Relaxed structures: amorphous La76Ba18Hf6 oxide

A learned potential made each cell by melting and quenching, and DFT then relaxed it at 0 K.

A cell of the glass, with its volume free (Ba8Hf2La32O60), relaxed in r2SCAN+rVV10:
102
Lattice="12.3149 0 0 0 12.3149 0 0 0 12.3149" pbc="T T T"
La 3.895 5.599 0.452
O 4.935 10.706 0.557
O 6.424 6.004 0.793
La 0.963 8.074 0.838
O 11.423 9.429 0.829
O 11.71 0.637 0.899
O 2.521 1.002 1.222
Hf 0.725 2.043 1.181
La 6.09 8.4 1.223
O 8.869 11.919 1.427
O 11.542 3.455 1.483
O 2.559 4.083 1.678
O 12.162 6.23 1.738
La 9.684 1.791 1.761
La 2.956 11.066 1.886
O 8.465 8.103 2.076
O 8.286 4.146 2.328
Ba 6.547 11.602 2.342
O 4.466 6.829 2.4
La 9.863 6.047 2.467
La 9.941 10.085 2.578
O 2.118 8.753 2.767
O 1.018 2.375 3.211
La 3.409 2.375 3.194
La 6.519 5.522 3.167
La 0.834 4.801 3.25
O 4.663 0.448 3.405
O 4.991 9.443 3.422
Hf 3.591 7.849 3.923
O 11.123 8.262 3.877
O 1.986 11.402 3.943
O 5.256 3.863 4.073
O 11.242 11.2 4.078
O 8.093 10.722 4.194
O 9.463 1.457 4.408
O 11.162 5.094 4.508
O 2.394 6.188 4.49
O 8.177 6.475 4.636
La 0.592 9.627 4.633
Ba 6.845 1.845 4.793
La 7.126 8.736 4.945
Ba 0.57 0.908 5.167
O 5.12 6.968 5.183
La 4.074 11.182 5.172
O 2.787 2.953 5.491
O 2.853 9.011 5.541
La 9.639 11.598 5.729
La 10.038 3.301 5.78
La 3.905 4.924 5.769
La 10.291 7.176 5.783
O 5.558 0.4 6.402
O 8.937 9.01 6.41
O 5.638 9.773 6.392
O 7.955 2.959 6.695
O 2.569 12.222 6.712
O 11.722 10.69 6.789
Ba 0.524 4.979 7.002
Ba 7.183 5.395 7.002
O 11.814 2.495 7.088
O 9.776 5.259 7.133
La 3.859 1.657 7.48
La 4.164 8.2 7.458
O 5.055 3.734 7.645
O 11.572 7.351 7.837
O 2.581 6.186 7.879
La 6.424 11.243 8.025
O 8.691 11.646 8.036
La 1.278 10.936 8.184
O 5.403 6.525 8.483
La 10.156 9.659 8.575
Ba 7.189 2.471 9.011
O 2.535 2.936 8.991
O 2.679 9.19 8.969
O 5.615 9.374 9.243
La 3.904 4.89 9.332
O 5.229 0.565 9.379
La 0.359 2.333 9.363
La 10.026 5.837 9.357
La 0.952 7.542 9.499
O 12.054 4.625 9.553
O 8.92 7.876 9.613
O 12.284 9.701 9.63
O 7.832 4.95 9.774
O 1.047 0.157 9.893
La 6.656 7.48 10.19
O 9.97 10.516 10.837
La 3.993 9.861 10.888
O 11.605 7.205 11.072
Ba 3.547 1.695 11.256
O 4.87 3.983 11.309
Ba 7.963 11.771 11.368
O 0.994 2.794 11.643
O 1.949 6.34 11.57
La 12.106 11.167 11.564
O 4.684 7.817 11.66
O 7.409 9.11 11.819
La 9.66 8.306 11.928
La 12.187 4.977 11.973
O 8.397 2.089 12.091
La 7.724 4.338 12.139
O 1.938 10.104 12.249
O 9.64 5.7 12.311

A cell of the glass, with its volume free (Ba7Hf3La30O58), relaxed in r2SCAN+rVV10:
98
Lattice="12.0286 0 0 0 12.0286 0 0 0 12.0286" pbc="T T T"
O 4.191 7.285 0.079
La 6.646 7.021 0.335
O 2.098 9.268 0.378
O 4.449 11.182 0.53
O 6.647 1.055 0.631
La 1.051 7.222 0.604
La 9.483 9.47 0.573
Ba 9.311 1.257 0.675
O 7.845 4.888 0.698
La 4.265 1.623 0.761
O 1.883 1.369 0.971
O 4.495 4.003 1.001
La 0.974 11.172 0.953
Hf 6.422 11.121 1.179
O 8.697 7.542 1.643
Ba 0.078 3.519 1.772
O 11.391 5.942 1.853
La 3.836 8.91 2.047
O 8.314 11.136 2.012
O 11.339 9.222 2.214
O 9.62 2.971 2.576
O 5.56 6.999 2.635
O 11.721 0.407 2.763
La 7.728 4.216 2.806
O 2.385 7.162 2.76
O 5.686 10.35 2.91
La 3.912 5.168 2.986
O 2.147 10.652 3.014
O 4.172 1.213 3.127
La 10.18 7.391 3.324
La 1.901 1.248 3.543
O 2.088 3.644 3.468
La 0.007 10.441 4.125
La 10.023 1.45 4.247
O 5.777 4.348 4.333
O 8.712 5.724 4.257
La 6.745 7.193 4.627
La 7.268 10.81 4.607
O 7.726 1.236 4.69
La 5.467 2.002 4.801
O 8.584 8.855 4.776
O 0.196 2.158 5.017
La 1.451 7.157 4.955
Ba 3.767 10.767 5.103
O 3.206 5.639 5.405
O 11.316 8.548 5.377
O 10.256 11.346 5.422
O 5.571 8.96 5.537
La 1.642 3.758 5.845
O 1.295 11.593 5.924
O 5.661 0.094 6.145
O 2.49 8.703 6.141
O 3.509 2.359 6.239
O 0.319 5.649 6.32
Hf 9.697 9.473 6.428
Ba 9.842 5.111 6.456
O 9.858 2.356 6.587
O 6.176 6.379 6.791
La 4.835 4.526 6.913
La 11.802 0.981 7.015
O 8.15 10.677 7.072
La 7.899 1.166 7.272
La 4.493 8.041 7.343
O 6.051 2.612 7.435
O 9.134 7.876 7.573
La 1.435 10.011 7.81
O 10.999 10.187 8.035
La 4.488 0.86 8.146
O 0.555 3.095 8.113
O 3.689 10.513 8.228
O 3.518 5.657 8.515
O 8.319 4.107 8.764
La 1.165 5.762 8.751
La 7.474 6.366 8.866
O 1.025 8.035 9.017
O 6.498 0.307 9.145
O 5.925 8.34 9.112
O 0.647 0.003 9.229
O 9.73 0.929 9.171
La 10.364 3.34 9.234
O 10.834 5.666 9.3
La 7.29 10.165 9.272
La 10.639 8.034 9.416
Hf 10.778 11.438 9.753
O 9.405 10.022 10.227
O 4.007 2.348 10.305
O 6.096 5.444 10.447
Ba 1.463 2.244 10.468
Ba 6.712 2.917 10.486
O 8.522 7.235 10.738
Ba 4.018 9.53 10.682
La 3.914 5.176 11.022
O 1.522 5.274 11.118
O 10.643 3.313 11.492
O 11.113 7.845 11.659
O 11.029 11.543 11.728
La 9.901 5.695 11.95
O 6.872 9.666 11.914

A cell of the glass, with its volume free (Ba7Hf2La32O59), relaxed in r2SCAN+rVV10:
100
Lattice="12.1313 0 0 0 12.1313 0 0 0 12.1313" pbc="T T T"
O 9.967 1.131 0.036
O 3.539 2.082 0.182
O 9.439 6.006 0.168
O 6.359 11.976 0.241
La 10.086 8.264 0.645
La 12.077 5.102 0.721
O 3.006 8.649 0.686
O 2.314 5.616 0.8
La 8.482 11.725 0.94
La 4.334 6.813 1.009
O 1.017 0.524 1.112
O 3.542 11.54 1.315
O 10.234 3.671 1.408
Ba 5.606 3.287 1.65
O 6.972 6.409 1.732
O 11.596 9.433 1.838
La 1.612 10.267 1.879
La 11.256 1.774 2.1
O 1.141 3.252 2.334
O 5.323 8.717 2.255
La 2.758 1.554 2.642
O 7.669 10.092 2.627
La 9.13 5.292 2.718
La 5.427 11.219 2.696
Hf 7.146 8.068 2.843
O 9.237 7.789 2.918
O 9.302 0.591 3.048
O 4.355 5.697 3.05
O 11.73 5.922 3.095
O 5.033 1.27 3.212
O 7.425 3.762 3.375
La 2.148 5 3.375
La 11.573 8.187 3.935
O 1.688 8.885 3.921
O 1.637 0.154 4.04
O 10.916 2.73 4.304
La 8.98 10.83 4.48
Ba 4.019 7.867 4.583
O 4.481 10.507 4.619
O 6.737 7.433 4.669
La 8.619 2.328 4.799
O 3.745 3.566 4.795
La 5.931 4.901 4.821
O 11.169 10.601 5.106
O 9.176 5.27 5.242
La 2.311 10.6 5.544
O 7.516 0.202 5.612
La 12.051 0.971 5.639
La 11.423 4.71 5.613
O 1.715 5.671 5.582
Ba 5.025 1.28 5.779
O 11.218 7.654 6.165
O 6.873 3.123 6.274
O 8.635 9.594 6.427
O 0.991 2.851 6.559
La 8.533 7.325 6.643
O 10.142 1.699 6.83
Ba 5.859 10.143 6.841
La 2.977 4.081 6.932
O 3.199 8.52 6.944
O 5.128 5.412 6.962
O 3.714 11.644 7.155
La 1.216 7.191 7.339
O 0.722 11.508 7.259
La 11.008 9.822 7.426
La 8.411 0.553 7.88
O 11.656 5.211 7.867
O 6.718 7.983 8.092
La 6.68 4 8.379
O 2.568 5.816 8.653
La 4.608 7.196 8.694
O 9.617 8.058 8.739
Ba 11.898 2.602 8.775
O 4.741 2.894 8.932
O 0.675 8.952 8.897
La 2.426 10.978 8.879
O 9.793 11.18 8.876
O 6.695 11.452 9.069
O 7.805 2.135 9.448
O 8.453 5.161 9.574
La 10.592 6.142 9.68
La 8.036 9.522 9.661
O 3.709 9.003 9.909
O 1.411 1.043 10.149
La 5.776 1.165 10.408
O 3.955 11.851 10.549
Ba 3.048 4.112 10.704
O 11.423 4.125 10.812
O 4.867 5.946 10.876
Ba 11.393 11.553 10.857
La 1.662 8.242 10.962
O 6.673 8.474 11.337
La 9.18 3.236 11.366
La 7.223 6.125 11.417
O 1.582 10.574 11.439
O 11.84 7.168 11.556
Hf 2.452 0.472 11.745
La 4.821 9.963 11.713
O 9.341 10.103 11.66
O 6.997 3.677 11.841

A cell of the glass, with its volume free (Ba7Hf3La30O58), relaxed in r2SCAN+rVV10:
98
Lattice="12.0851 0 0 0 12.0851 0 0 0 12.0851" pbc="T T T"
Ba 10.237 4.822 0.091
O 2.091 2.326 0.231
La 0.041 10.131 0.245
La 9.025 11.907 0.163
O 5.421 2.484 0.449
O 7.675 4.29 0.364
O 0.834 5.162 0.594
La 6.792 6.388 0.69
Hf 3.642 3.193 1.095
La 2.611 6.739 1.06
La 4.815 0.043 1.164
La 11.957 1.709 1.207
O 9.694 2.021 1.296
O 3.884 9.188 1.253
O 7.126 0.267 1.479
La 9.833 8.16 1.547
O 0.722 8.273 1.525
La 7.483 2.603 1.873
O 0.797 11.497 1.873
O 4.953 6.333 2.081
O 10.062 10.579 2.05
O 7.573 8.081 2.37
O 3.841 1.638 2.544
O 10.212 6.168 2.475
O 2.989 4.23 2.677
La 2.062 9.675 3.083
O 5.15 10.91 3.144
La 5.18 8.402 3.216
Ba 7.764 10.687 3.359
O 0.018 1.613 3.642
O 6.921 3.974 3.593
Ba 0.475 6.097 3.69
O 2.948 7.538 3.829
La 11.378 11.427 3.879
La 4.808 4.921 4.036
La 2.208 2.042 4.269
Ba 8.429 6.1 4.309
O 0.099 9.199 4.342
O 2.189 11.513 4.548
O 9.273 0.326 4.729
O 5.881 6.812 5.144
O 1.125 3.874 5.236
La 4.579 11.654 5.195
Ba 10.712 3.111 5.254
O 8.814 9.384 5.448
O 4.744 9.436 5.487
O 10.633 6.048 5.685
Ba 7.283 2.251 5.984
O 5.225 3.713 5.998
La 11.029 8.341 6.181
O 6.842 11.449 6.27
O 3.269 1.274 6.362
La 3.328 7.714 6.423
Hf 9.041 11.314 6.404
O 8.282 4.457 6.57
O 11.009 10.832 6.57
La 6.789 8.891 6.729
O 1.027 7.06 6.933
Ba 1.535 11.353 7.047
La 6.259 5.577 7.235
La 1.193 4.78 7.392
O 3.501 5.44 7.508
O 9.076 0.77 7.708
O 11.186 3.642 7.665
La 4.086 2.866 7.88
O 8.037 7.152 7.898
La 9.737 5.515 7.972
O 5.214 7.675 8.022
O 2.599 9.236 7.973
O 8.441 10.178 8.221
O 6.029 1.839 8.459
O 10.999 8.47 8.569
O 0.124 0.602 8.737
La 7.023 11.953 8.975
O 5.643 4.518 9.248
La 1.106 8.034 9.248
La 10.788 10.742 9.168
La 10.453 2.147 9.302
O 2.303 2.917 9.475
O 9.061 4.082 9.726
O 1.211 5.598 9.682
La 4.125 6.15 9.774
La 8.051 8.475 10.08
O 0.806 10.262 10.154
La 1.676 0.726 10.425
O 8.333 1.124 10.438
La 7.013 3.174 10.446
O 6.618 10.303 10.618
O 11.871 3.023 11.044
Hf 1.463 4.137 11.036
O 5.875 7.42 10.97
O 2.812 7.706 11.002
La 4.363 9.464 11.033
O 9.821 9.846 11.239
O 3.625 11.698 11.176
O 11.377 0.243 11.557
O 3.426 4.738 11.766
O 8.884 7.116 11.818

A cell of the glass, with its volume free (Ba8Hf2La32O60), relaxed in r2SCAN+rVV10:
102
Lattice="12.3113 0 0 0 12.3113 0 0 0 12.3113" pbc="T T T"
La 12.143 0.733 0.42
La 2.809 9.823 0.448
O 10.776 2.728 0.751
La 6.541 7.886 0.806
La 9.05 10.832 0.75
O 5.507 5.838 0.91
O 1.775 11.878 0.901
O 6.74 10.372 0.98
O 8.199 0.614 1.089
Ba 10.367 7.049 1.134
O 4.751 1.792 1.161
La 0.669 3.997 1.154
O 0.683 6.391 1.154
O 3.137 4.248 1.287
Ba 7.482 4.479 2.033
O 11.37 11.605 2.271
O 1.189 2.069 2.445
La 5.93 12.224 2.403
O 3.736 10.631 2.455
O 8.357 6.786 2.665
La 4.149 6.001 2.87
O 5.542 7.922 2.974
Ba 9.863 1.805 3.079
La 3.522 2.782 3.089
O 11.363 8.223 3.134
O 9.114 10.141 3.167
La 1.855 12.066 3.201
O 11.693 4.694 3.306
La 0.732 6.657 3.586
Hf 11.172 10.111 3.639
O 5.414 4.21 3.724
O 7.369 1.078 3.842
O 4.118 0.71 3.967
O 2.772 7.6 4.037
La 7.543 8.45 4.135
O 8.602 3.79 4.197
O 2.269 4.56 4.337
La 4.211 9.432 4.312
O 0.748 10.437 4.44
O 6.355 10.576 4.575
La 9.91 5.586 4.667
La 0.392 3.102 5.017
O 1.536 1.045 5.203
La 8.416 11.736 5.196
La 6.785 2.807 5.289
O 10.835 1.307 5.448
O 10.553 10.421 5.54
O 8.626 7.195 5.798
O 11.824 7.015 6.015
O 5.69 7.974 6.002
O 10.903 4.217 6.201
La 3.547 0.657 6.282
O 3.668 10.596 6.536
La 12.276 11.954 6.495
Ba 1.671 8.387 6.633
O 7.855 1.055 6.775
O 4.882 2.506 6.782
Ba 3.349 4.653 7.024
O 8.172 10.307 7.011
La 10.036 8.591 7.056
O 1.13 3.516 7.344
O 7.699 4.004 7.347
La 6.813 6.307 7.269
La 5.874 9.958 7.276
La 9.731 2.483 7.353
La 11.999 5.399 7.895
O 1.966 0.497 7.975
O 0.592 10.146 8.033
O 11.033 0.531 8.354
O 1.761 6.511 8.506
La 6.19 2.106 8.736
O 7.996 7.64 8.721
O 5.281 5.486 8.751
La 8.701 11.771 8.888
O 6.244 11.933 8.946
O 10.074 9.798 8.984
O 4.617 9.372 9.125
La 2.634 10.861 9.102
La 0.508 2.023 9.246
O 10.925 3.67 9.167
O 10.602 6.981 9.376
O 8.364 1.775 9.513
Ba 8.638 5.024 9.905
Ba 3.933 7.133 10.002
La 11.828 10.627 10.205
O 4.493 2.358 10.348
Hf 9.187 8.37 10.273
O 1.007 0.075 10.57
Ba 0.415 7.164 10.847
O 1.584 9.325 10.776
O 8.122 10.07 10.775
La 5.834 10.512 10.898
O 3.744 11.374 11.249
O 10.311 12.186 11.46
O 1.144 2.635 11.556
O 10.695 8.929 11.642
La 8.961 1.977 11.739
O 8.396 7.117 11.677
La 3.044 1.163 11.8
O 7.328 3.683 11.796
O 4.687 8.641 11.975
La 5.026 3.816 12.069

A cell of the glass, with its volume free (Ba7Hf3La30O58), relaxed in r2SCAN+rVV10:
98
Lattice="12.0811 0 0 0 12.0811 0 0 0 12.0811" pbc="T T T"
La 3.94 2.182 0.011
O 2.734 9.138 0.016
La 1.008 4.368 0.272
O 6.427 10.23 0.295
Hf 9.712 6.639 0.56
La 0.455 8.958 0.581
La 7.534 0.328 0.708
La 4.124 10.757 0.747
Ba 6.311 4.583 0.793
Ba 6.638 7.968 1.077
Ba 0.855 0.706 1.302
O 3.091 4.578 1.265
La 3.344 7.002 1.328
Ba 10.037 3.175 1.799
O 8.477 5.529 2.042
O 4.856 2.46 2.226
O 9.151 0.827 2.346
O 0.645 10.543 2.255
O 0.44 3.159 2.413
O 10.361 7.468 2.351
O 1.665 7.933 2.603
O 3.23 11.943 2.553
O 5.149 6.073 2.675
O 4.581 9.091 2.673
O 6.315 0.13 2.873
La 3.715 4.194 3.514
O 7.764 8.289 3.511
Hf 4.535 0.964 3.606
Ba 10.568 10.804 3.594
Hf 8.856 6.584 3.656
La 2.329 9.878 3.836
La 6.345 10.206 4.023
La 0.284 6.903 4.191
La 8.027 1.235 4.381
O 3.031 2.026 4.564
O 1.76 5.017 4.612
O 10.393 5.716 4.593
La 0.705 2.71 4.7
La 5.461 7.16 4.715
O 0.137 9.214 4.8
O 11.234 0.901 4.851
O 5.81 2.062 5.056
O 4.539 11.47 5.063
O 7.676 6.047 5.235
O 8.306 11.183 5.181
O 4.687 5.164 5.493
O 3.357 8.12 5.579
O 8.733 2.921 5.825
O 6.296 9.032 6.101
La 6.692 4.078 6.316
O 0.464 6.954 6.61
O 11.627 3.182 6.693
La 2.574 5.984 6.694
La 4.145 1.464 6.798
La 10.012 4.881 6.773
La 8.564 9.288 6.78
La 10.381 1.065 7.029
La 4.216 9.872 7.034
O 2.13 10.741 7.004
La 0.224 9.302 7.079
O 2.671 3.148 7.573
O 10.268 10.747 7.651
O 5.48 2.998 7.959
O 10.213 7.989 8.19
O 5.47 0.125 8.3
O 8.019 4.887 8.271
O 4.387 6.547 8.349
O 11.941 1.02 8.814
La 0.723 3.194 8.83
O 7.718 9.321 8.891
O 9.105 2.067 8.956
O 10.958 4.725 8.974
O 1.78 5.641 9.024
La 3.968 4.366 9.253
Ba 6.746 6.921 9.282
O 0.968 8.788 9.359
O 4.212 9.625 9.395
La 6.758 1.867 9.556
La 11.87 6.782 9.574
Ba 1.715 11.322 9.677
La 9.905 9.759 9.898
La 6.185 10.693 9.977
La 3.089 7.711 10.096
La 9.16 4.162 10.264
La 10.417 0.925 10.634
O 2.38 3.256 10.693
O 8.43 11.601 10.682
O 5.471 3.458 10.76
O 11.575 10.97 11.286
O 5.639 0.655 11.381
O 8.125 6.228 11.465
O 4.876 6.859 11.525
O 10.505 8.058 11.474
O 11.533 2.559 11.663
O 2.736 0.259 11.778
O 8.291 2.493 11.811
O 1.328 6.708 11.825
O 10.743 5.167 12.028
